Relaxed structures: Ia-3d Y3Al5O12(110) on F-43m AlSb(110)

1 cell of Y3Al5O12(110) on 4 of AlSb(110), with [1-11] along [1-1-1]; the film is strained by +2.9% and +2.9% in the plane and −1.7% along its normal. The learned potential PET-MAD placed the film on the substrate, for up to three pairs of terminations. DFT then relaxed up to 6 Å on each side of the interface, with the rest of the substrate held and the rest of the film rigid, and the same atoms of each slab alone.

The strained slab of Ia-3d Y3Al5O12(110) alone (50 Al, 120 O and 30 Y atoms), relaxed in r2SCAN+rVV10:
200
Lattice="8.7189 6.1652 0 -8.7189 6.1652 0 0 0 34.56" pbc="T T F"
O -6.098 5.202 6.753
Al -7.225 6.329 7.408
Y 1.375 9.637 7.387
O 0.106 11.428 7.447
O -2.072 5.816 7.652
O -4.321 7.406 7.709
Y -4.106 5.201 7.976
O 4.875 8.589 7.979
O -2.387 10.459 8.061
Y -2.292 7.984 8.193
O 1.655 1.573 8.298
Al -2.205 2.109 8.343
O -0.96 3.261 8.433
O 3.373 3.813 8.467
Al 4.758 4.792 8.462
O -0.138 8.9 8.642
O 0.557 6 8.817
Al -1.051 5.101 9.03
Al -5.346 8.163 9.03
O 2.831 9.768 8.962
Al -0.957 11.214 9
O 7.144 6.842 9.134
O 4.271 6.266 9.231
Al 3.691 8.091 9.311
O -5.149 6.128 9.793
O -2.715 4.569 9.922
Y 2.18 5.056 9.95
O -1.431 6.902 9.942
Al 0.245 7.601 9.878
O 2.118 7.504 10.038
O -3.655 8.486 9.97
O 0.688 11.508 9.964
Y 0.207 2.073 10.062
Al -6.313 4.879 10.158
O 2.378 2.524 10.572
O 0.074 4.271 10.612
O -1.777 10.741 10.683
O 4.479 8.421 10.86
Al -2.987 3.438 11.243
Y -3.188 6.494 11.193
Al -3.06 9.574 11.223
Y 5.653 6.474 11.315
O -1.73 2.229 11.586
O 4.399 4.588 11.613
O 0.164 8.466 11.627
O 2.415 10.432 11.789
O 0.663 1.209 12.216
Al 2.343 1.84 12.201
Al 0.2 4.925 12.24
O 1.886 5.53 12.223
Y 2.293 7.99 12.232
Y 0.204 11.053 12.163
O -3.523 4.579 12.467
O -2.624 8.382 12.453
O -1.041 6.135 12.632
O -5.144 6.765 12.59
O 7.148 6.155 13.074
O 4.145 6.742 13.075
Al -0.894 1.825 13.247
Al -5.252 4.908 13.246
Al 3.467 4.907 13.247
Al -0.893 7.991 13.247
O 2.788 3.073 13.42
O -0.215 3.66 13.418
O 3.313 9.233 13.914
O -0.739 9.831 13.915
O -6.982 5.273 14.073
O 0.837 7.626 14.074
O -2.471 2.421 14.218
O 5.046 4.31 14.218
Y -1.995 4.911 14.283
Al 6.734 4.898 14.269
Y -4.153 7.986 14.284
Al 4.557 8 14.27
O -4.207 5.521 14.737
O -1.937 7.377 14.737
O -0.02 1.443 14.917
O 2.592 5.29 14.918
Y 1.288 3.367 15.329
Al 1.288 6.442 15.329
Al -7.436 6.455 15.329
Y 1.288 9.532 15.328
O -0.015 5.29 15.741
O -6.132 7.607 15.741
O 6.778 5.527 15.92
O 4.513 7.372 15.921
Y -1.991 1.82 16.372
O -2.467 4.312 16.439
Al -4.158 4.897 16.389
Y 4.564 4.912 16.372
Al -1.987 8 16.389
O -3.679 8.584 16.439
O 1.737 7.629 16.585
O 0.835 11.433 16.584
O -0.738 9.229 16.743
O 3.311 9.834 16.743
O -0.211 3.07 17.238
O 2.782 3.66 17.237
Al -0.894 4.907 17.411
Al -5.253 7.989 17.411
Al 3.466 7.99 17.411
Al -0.893 11.072 17.412
O -4.569 6.154 17.585
O -1.578 6.743 17.585
O 3.622 6.146 18.08
O 7.67 6.751 18.08
O 6.096 4.547 18.238
O 5.195 8.351 18.239
Al 0.2 1.815 18.435
Al 2.373 4.917 18.434
O 0.681 5.502 18.383
O -6.827 7.394 18.383
Y 0.206 7.993 18.45
Y -6.351 4.902 18.45
O 2.419 8.609 18.902
O 0.154 10.454 18.902
O -1.771 4.526 19.082
O -4.375 8.373 19.081
Al -3.073 3.373 19.493
Y 5.646 6.45 19.493
Y -3.074 6.45 19.493
Al -3.072 9.525 19.493
O -4.378 4.525 19.907
O -1.768 8.372 19.904
O 0.153 2.438 20.087
O 2.422 4.295 20.086
Y 2.367 1.828 20.538
Y 0.206 4.904 20.538
O -6.83 5.504 20.605
O 0.685 7.393 20.604
Al 2.374 7.981 20.553
Al 0.199 11.083 20.553
O -2.622 2.19 20.749
O 5.197 4.543 20.749
O 7.673 6.15 20.908
O 3.619 6.748 20.907
O -1.571 6.155 21.403
O -4.574 6.742 21.404
Al -0.893 1.826 21.576
Al -5.252 4.907 21.576
Al 3.467 4.908 21.576
Al -0.894 7.99 21.576
O 2.788 9.238 21.75
O -0.215 9.825 21.748
O 3.313 3.068 22.243
O -0.739 3.666 22.244
O 0.837 1.461 22.403
O 1.737 5.273 22.403
O -3.666 4.254 22.59
Al -1.981 4.901 22.627
Al -4.17 8.011 22.587
O -2.482 8.613 22.576
Y 6.712 4.906 22.656
Y 4.568 7.941 22.683
O 4.519 5.569 23.076
O 6.766 7.362 23.125
O -6.08 5.348 23.173
O 0.006 7.639 23.231
Y 1.337 9.51 23.518
Al -7.358 6.473 23.649
Al 1.276 6.468 23.608
Y 1.255 3.362 23.675
O 2.631 7.554 24.015
O 0.136 11.396 24.015
O -4.291 7.394 24.234
O -1.962 5.578 24.255
Y -4.257 5.139 24.611
Al -1.809 1.654 24.836
Al 4.514 5.001 24.789
Y -2.201 8.205 24.808
O -2.535 10.51 24.805
O 1.806 1.459 24.908
O 0.745 5.349 24.87
O 3.234 3.771 25.014
O -0.722 3.049 25.071
O 5.234 8.42 25.233
O 2.804 9.759 25.195
O -0.287 9.264 25.548
Al -0.951 4.875 25.714
Al -0.376 11.147 25.74
Al 3.32 7.923 25.79
Al -5.425 8.253 25.828
O 7.674 6.633 25.879
O 3.926 6.167 25.97
O -2.708 4.662 26.483
Al 0.21 7.9 26.486
O -1.199 6.908 26.581
O -3.713 8.18 26.553
Y 2.109 4.933 26.718
O -5.096 5.83 26.717
O 1.78 7.384 26.732
Al -6.135 4.378 26.793
O 0.929 11.072 26.95
Al -3.214 3.002 26.983
Y 0.082 2.17 27.067
O 2.303 2.744 27.214
O 0.057 4.427 27.157
O 3.757 9.185 27.36
Y -3.233 6.453 27.557
O -1.919 2.318 27.823
